Relaxed surfaces of Al7Sc3ZnGe (Cmcm)

Miller indices refer to the conventional cell with roughly a = 4.0 Å, b = 50.6 Å, c = 4.0 Å. A slab's termination, or an adsorbate's site, needn't be the most stable one. Unless it was free, the lattice is the bulk crystal's, which may come from another functional.

A (010) slab (14 Al, 2 Ge, 6 Sc and 2 Zn atoms), relaxed in r2SCAN:
24
Lattice="4.0155 0 0 0 4.0148 0 0 0 37.9503" pbc="T T F"
Sc 0 3.011 7.613
Ge 2.008 1.004 7.693
Zn 0 1.004 9.72
Al 2.008 3.011 9.705
Al 2.008 1.004 11.749
Sc 0 3.011 11.738
Al 0 1.004 13.793
Al 2.008 3.011 13.807
Al 2.008 1.004 15.877
Sc 0 3.011 15.864
Al 0 1.004 17.958
Al 2.008 3.011 17.986
Al 2.008 1.004 19.965
Al 0 3.011 19.992
Sc 0 1.004 22.087
Al 2.008 3.011 22.074
Al 2.008 1.004 24.143
Al 0 3.011 24.157
Sc 0 1.004 26.213
Al 2.008 3.011 26.201
Al 2.008 1.004 28.245
Zn 0 3.011 28.23
Sc 0 1.004 30.337
Ge 2.008 3.011 30.257

A (1 13 1) slab (70 Al, 10 Ge, 30 Sc and 10 Zn atoms), relaxed in r2SCAN:
120
Lattice="5.6783 0 0 -1.4231 31.456 0 0 0 24.9742" pbc="T T F"
Al 3.523 6.981 7.538
Al 3.432 1.852 7.573
Sc 2.081 4.449 7.647
Al 4.917 4.571 7.572
Al 0.668 6.967 7.563
Ge 0.638 30.971 7.615
Zn 0.697 1.852 7.654
Al 2.102 9.51 7.662
Sc 3.477 30.782 7.691
Sc 4.954 9.474 7.796
Al 0.713 12.053 7.782
Al 2.176 14.354 7.821
Al 0.721 16.943 7.788
Al -0.682 19.391 7.816
Al 2.13 19.397 7.814
Al 3.557 11.958 7.87
Al 4.956 14.403 7.855
Sc 3.56 16.885 7.962
Al 3.543 22.013 7.969
Sc 0.709 21.879 8.101
Ge 0.671 26.524 8.119
Zn 2.133 24.348 8.224
Al -0.758 24.369 8.216
Sc 3.507 26.888 8.557
Sc 0.667 28.912 9.695
Ge 3.506 29.229 9.912
Al 0.729 0.177 9.968
Zn 3.449 0.233 9.956
Al 2.107 2.732 9.961
Sc 4.946 2.719 9.951
Al 0.67 5.27 9.975
Al 3.54 5.27 9.96
Al 4.947 7.718 10.016
Sc 2.107 7.775 10.087
Al 0.722 10.304 10.158
Al 3.544 10.292 10.167
Al 2.158 12.732 10.198
Al 4.984 12.728 10.195
Sc 0.741 15.249 10.308
Al 3.575 15.21 10.26
Al -0.669 17.745 10.258
Al 2.143 17.747 10.262
Al 0.735 20.191 10.329
Sc 3.576 20.235 10.346
Zn -0.691 22.705 10.453
Al 2.128 22.719 10.475
Ge 3.543 25.017 10.52
Sc 0.703 25.356 10.751
Sc 3.53 27.375 12.013
Ge 0.689 27.659 12.208
Al 2.083 29.991 12.225
Sc 2.098 1.063 12.335
Al 4.938 1.052 12.303
Al 0.686 3.558 12.317
Al 3.517 3.554 12.311
Zn -0.735 30.014 12.259
Sc 4.941 6.046 12.361
Al 2.103 6.058 12.375
Al 0.698 8.584 12.483
Al 3.538 8.577 12.466
Al 2.149 11.021 12.491
Al 4.987 11.028 12.509
Al 0.743 13.547 12.599
Sc 3.584 13.559 12.613
Sc 0.748 18.542 12.639
Al 2.16 16.047 12.657
Al -0.671 16.051 12.663
Al 3.586 18.553 12.671
Zn 2.158 21.047 12.716
Al -0.66 21.07 12.75
Ge 0.734 23.402 12.766
Sc 3.571 23.686 12.961
Sc 0.72 25.705 14.223
Ge 3.558 26.044 14.454
Al -0.705 28.342 14.5
Zn 2.114 28.356 14.521
Sc 3.526 30.825 14.629
Al 0.688 30.87 14.645
Al 0.703 1.858 14.712
Al 3.515 1.86 14.717
Sc 2.105 4.356 14.666
Al 4.949 4.395 14.714
Al 0.688 6.873 14.777
Al 3.541 6.877 14.779
Al 2.125 9.301 14.816
Al 4.98 9.313 14.807
Sc 0.739 11.83 14.887
Al 3.577 11.887 14.958
Al 2.177 14.335 14.999
Al 4.984 14.335 15.015
Al 0.739 16.873 15.013
Sc 3.578 16.886 15.023
Zn -0.603 19.372 15.018
Al 2.117 19.428 15.006
Ge 3.595 21.832 15.063
Sc 0.756 22.149 15.279
Sc 3.595 24.173 16.418
Zn -0.71 26.713 16.75
Al 2.181 26.692 16.759
Ge 0.753 24.537 16.855
Sc 0.714 29.182 16.873
Sc 4.965 2.72 17.013
Al 3.559 29.048 17.005
Al 3.569 5.202 17.119
Al 4.968 7.647 17.105
Al 0.717 0.208 17.16
Al 3.528 0.214 17.158
Al 2.125 2.663 17.186
Al 0.671 5.251 17.153
Al 2.134 7.552 17.192
Sc 3.57 10.131 17.178
Al 0.744 10.095 17.313
Sc 0.766 15.156 17.328
Zn 2.149 17.753 17.32
Sc 3.624 20.279 17.283
Al 2.178 12.638 17.411
Al 5.001 12.624 17.437
Al 3.607 15.034 17.402
Al -0.586 17.753 17.402
Ge 0.785 20.09 17.36
